Relaxed structures: GaSb/In0.9375Al0.0625As0.5Sb0.5 on InAs(001)

Each layer is strained to the substrate's lattice, and an alloy is one quasirandom cell.

Bulk In0.9375Al0.0625As0.5Sb0.5, strained in its (001) plane (1 Al, 8 As, 15 In and 8 Sb atoms), relaxed in r2SCAN+rVV10:
32
Lattice="8.6069 0 0 0 8.6069 0 0 0 12.9643" pbc="T T T"
In 8.491 4.319 0.735
In 4.434 4.216 0.838
In 8.577 8.599 0.837
In 4.325 0.073 0.94
As 2.116 0.042 2.369
Sb 2.126 4.269 2.38
As 6.497 4.37 2.464
As 6.485 8.543 2.464
Al 6.47 6.459 3.824
In 6.537 2.152 3.945
In 2.162 6.564 3.944
In 2.044 2.047 4.052
Sb 4.437 6.5 5.529
Sb 8.495 6.487 5.53
Sb 4.323 2.115 5.63
As 8.56 2.105 5.611
In 8.594 4.216 7.145
In 8.501 0.075 7.266
In 4.309 4.338 7.266
In 4.422 8.583 7.387
Sb 2.12 0.026 8.949
Sb 2.108 4.269 8.945
As 6.503 0.042 8.964
Sb 6.494 4.273 8.953
In 6.555 6.557 10.524
In 6.459 2.059 10.642
In 2.033 6.45 10.643
In 2.156 2.147 10.762
As 4.357 2.11 12.24
As 8.56 2.122 12.235
Sb 4.334 6.482 12.198
As 8.555 6.492 12.215

A superlattice of the two layers (2 Al, 12 As, 24 Ga, 22 In and 36 Sb atoms), relaxed in r2SCAN:
96
Lattice="8.6069 0 0 0 8.6069 0 0 0 37.8393" pbc="T T T"
Ga 8.566 0.063 0.728
Ga 8.592 4.235 0.702
Ga 4.316 4.321 0.765
Ga 4.344 8.581 0.799
Sb 6.473 0.011 2.336
Sb 2.136 4.305 2.257
Sb 6.47 4.288 2.292
Sb 2.136 8.599 2.254
Ga 2.154 2.147 3.794
Ga 6.477 6.441 3.825
Ga 2.127 6.454 3.801
Ga 6.456 2.162 3.853
Sb 4.297 6.451 5.329
Sb 0.015 2.154 5.357
Sb 4.291 2.154 5.356
Sb 0.005 6.451 5.37
Ga 0.003 0.002 6.893
Ga 0.005 4.3 6.896
Ga 4.299 4.309 6.883
Ga 4.3 8.6 6.88
Sb 2.155 4.306 8.424
Sb 6.453 4.304 8.42
Sb 2.155 8.604 8.425
Sb 6.452 8.606 8.421
Ga 2.153 2.155 9.953
Ga 6.453 2.152 9.957
Ga 2.153 6.453 9.957
Ga 6.455 6.455 9.961
Sb 0.004 2.155 11.491
Sb 4.299 2.156 11.487
Sb 0.006 6.453 11.493
Sb 4.298 6.453 11.494
Ga 0.013 0.001 13.023
Ga 4.291 0.005 13.016
Ga 0.002 4.303 13.036
Ga 4.301 4.301 13.031
Sb 6.451 0.002 14.52
Sb 2.156 0.009 14.578
Sb 2.155 4.298 14.578
Sb 6.451 4.305 14.562
Ga 6.457 2.13 16.068
Ga 2.153 2.156 16.14
Ga 2.164 6.455 16.108
Ga 6.438 6.48 16.069
Sb 4.343 2.134 17.629
Sb 8.572 2.136 17.628
Sb 4.32 6.475 17.632
Sb 8.587 6.48 17.582
In 8.504 4.331 19.325
In 4.328 0.004 19.43
In 4.419 4.302 19.36
In 8.579 8.587 19.398
As 2.135 0.023 20.902
Sb 2.142 4.288 20.947
As 6.477 4.388 21.005
As 6.469 8.531 20.997
Al 6.469 6.463 22.377
In 6.506 2.153 22.478
In 2.161 6.576 22.517
In 2.064 2.038 22.581
As 8.557 2.098 24.125
Sb 4.444 6.508 24.088
Sb 8.488 6.487 24.087
Sb 4.318 2.115 24.194
In 8.594 4.199 25.682
In 8.507 0.083 25.809
In 4.303 4.346 25.822
In 4.43 8.583 25.95
Sb 2.121 0.028 27.504
As 6.514 0.048 27.516
Sb 2.1 4.265 27.499
Sb 6.496 4.271 27.499
In 6.553 6.559 29.071
In 6.461 2.062 29.196
In 2.024 6.45 29.198
In 2.161 2.145 29.322
As 4.364 2.103 30.798
As 8.56 2.118 30.79
Sb 4.333 6.483 30.753
As 8.546 6.497 30.769
In 8.486 4.319 32.246
In 4.448 4.213 32.355
In 8.578 8.6 32.366
In 4.326 0.07 32.472
As 2.113 0.048 33.907
Sb 2.126 4.264 33.87
As 6.505 4.363 33.994
As 6.49 8.545 34.003
In 2.157 6.543 35.444
Al 6.472 6.455 35.353
In 6.556 2.151 35.496
In 2.024 2.074 35.573
Sb 4.312 2.134 37.149
Sb 4.419 6.466 37.055
Sb 8.508 6.464 37.059
As 8.573 2.136 37.197
